Relaxed structures: P63/mmc Ti2AlN(0001) on P63mc BeO(10-10)

3 cells of Ti2AlN(0001) on 2 of BeO(10-10), with [01-10] along [1-21-3]; the film is strained by +4.3% and −2.2% in the plane and −0.5% along its normal. The learned potential PET-MAD placed the film on the substrate, for up to three pairs of terminations. DFT then relaxed up to 6 Å on each side of the interface, with the rest of the substrate held and the rest of the film rigid, and the same atoms of each slab alone.

The strained slab of P63/mmc Ti2AlN(0001) alone (6 Al, 6 N and 12 Ti atoms), relaxed in r2SCAN+rVV10:
24
Lattice="2.6887 4.3662 0 -2.6887 4.3662 0 0 0 25.6" pbc="T T F"
Ti -0.71 1.766 7.177
Ti 1.978 3.221 7.177
Ti -0.71 4.677 7.177
N 0.185 0.311 8.295
N 0.185 3.221 8.295
N 0.185 6.132 8.295
Ti 1.081 1.766 9.447
Ti -1.608 3.222 9.447
Ti 1.081 4.677 9.447
Al -0.669 1.766 11.681
Al -0.67 4.677 11.681
Al -0.669 7.588 11.681
Ti -1.591 3.223 13.876
Ti 1.097 4.678 13.876
Ti -1.591 6.134 13.876
N 0.198 3.224 15.026
N -2.491 4.679 15.026
N 0.198 6.134 15.026
Ti -0.703 1.768 16.183
Ti -0.703 4.679 16.183
Ti -0.703 7.59 16.183
Al 1.053 1.77 18.405
Al -1.636 3.226 18.405
Al 1.053 4.681 18.405

The interface (6 Al, 28 Be, 6 N, 28 O and 12 Ti atoms), relaxed in r2SCAN+rVV10:
80
Lattice="2.6887 4.3662 0 -2.6887 4.3662 0 0 0 43.2" pbc="T T F"
O -0.001 2.743 7.556
O -0.001 7.109 7.556
Be -0.002 4.226 7.778
Be -0.002 8.592 7.778
Be -1.345 2.197 8.19
Be 1.344 2.197 8.19
O -1.346 4.905 8.255
O 1.342 4.905 8.255
O -1.345 2.722 9.848
O 1.343 2.722 9.848
Be -1.344 4.351 9.879
Be 1.344 4.351 9.879
O 0 0.537 10.607
Be -0.001 2.193 10.6
O 0 4.903 10.607
Be 0 6.559 10.6
Be 0 0 12.161
O 0 2.716 12.161
Be 0 4.366 12.161
O 0 7.082 12.161
Be -1.344 2.183 12.937
Be 1.344 2.183 12.937
O -1.344 4.899 12.937
O 1.344 4.899 12.937
O -1.344 2.716 14.489
O 1.344 2.716 14.489
Be -1.344 4.366 14.489
Be 1.344 4.366 14.489
O 0 0.533 15.266
Be 0 2.183 15.266
O 0 4.899 15.266
Be 0 6.549 15.266
Be 0 0 16.818
O 0 2.716 16.818
Be 0 4.366 16.818
O 0 7.082 16.818
Be -1.344 2.183 17.594
Be 1.344 2.183 17.594
O -1.344 4.899 17.594
O 1.344 4.899 17.594
O -1.342 2.715 19.131
O 1.342 2.712 19.142
Be -1.345 4.367 19.154
Be 1.347 4.362 19.158
O 0.002 0.537 19.94
Be -0.009 2.179 19.907
O 0.002 4.893 19.937
Be 0.008 6.54 19.886
O 0.022 7.094 21.406
O -0.026 2.724 21.468
Be -2.664 4.369 21.531
Be -0.015 4.368 21.536
Be 1.362 2.214 22.095
Be 1.318 6.483 22.227
O 1.353 4.819 22.3
O -1.336 5.008 22.294
Al 1.34 4.226 24.275
Al -1.347 5.424 24.347
Al 0.959 7.028 24.485
Ti 0.279 2.648 26.474
Ti -2.42 4.126 26.557
Ti 0.276 5.536 26.57
N -0.623 1.208 27.707
N -0.628 4.087 27.703
N -0.624 7.013 27.698
Ti -1.514 2.649 28.854
Ti 1.163 4.094 28.864
Ti -1.527 5.565 28.865
Al 0.217 2.648 31.072
Al -2.471 4.103 31.072
Al 0.217 5.559 31.072
Ti -1.554 2.645 33.291
Ti 1.135 4.1 33.291
Ti -1.554 5.556 33.291
N -0.65 1.191 34.427
N -0.65 4.102 34.427
N -0.65 7.013 34.427
Ti 0.247 2.642 35.562
Ti -2.442 4.098 35.562
Ti 0.247 5.553 35.562

The strained slab of P63/mmc Ti2AlN(0001) alone (6 Al, 6 N and 12 Ti atoms), relaxed in r2SCAN+rVV10:
24
Lattice="2.6887 4.3662 0 -2.6887 4.3662 0 0 0 25.6" pbc="T T F"
Al -1.414 3.199 7.17
Al 1.275 4.654 7.17
Al -1.414 6.109 7.17
Ti 0.346 3.2 9.382
Ti -2.343 4.655 9.381
Ti 0.346 6.11 9.382
N -0.557 1.744 10.554
N -0.557 4.655 10.554
N -0.557 7.566 10.554
Ti -1.461 3.2 11.708
Ti 1.228 4.655 11.708
Ti -1.461 6.111 11.708
Al 0.288 3.201 13.917
Al -2.401 4.657 13.917
Al 0.288 6.112 13.917
Ti -1.483 3.198 16.137
Ti 1.206 4.654 16.137
Ti -1.483 6.109 16.137
N -0.579 1.745 17.272
N -0.579 4.655 17.272
N -0.579 7.566 17.272
Ti 0.318 3.196 18.407
Ti -2.371 4.651 18.407
Ti 0.318 6.107 18.407
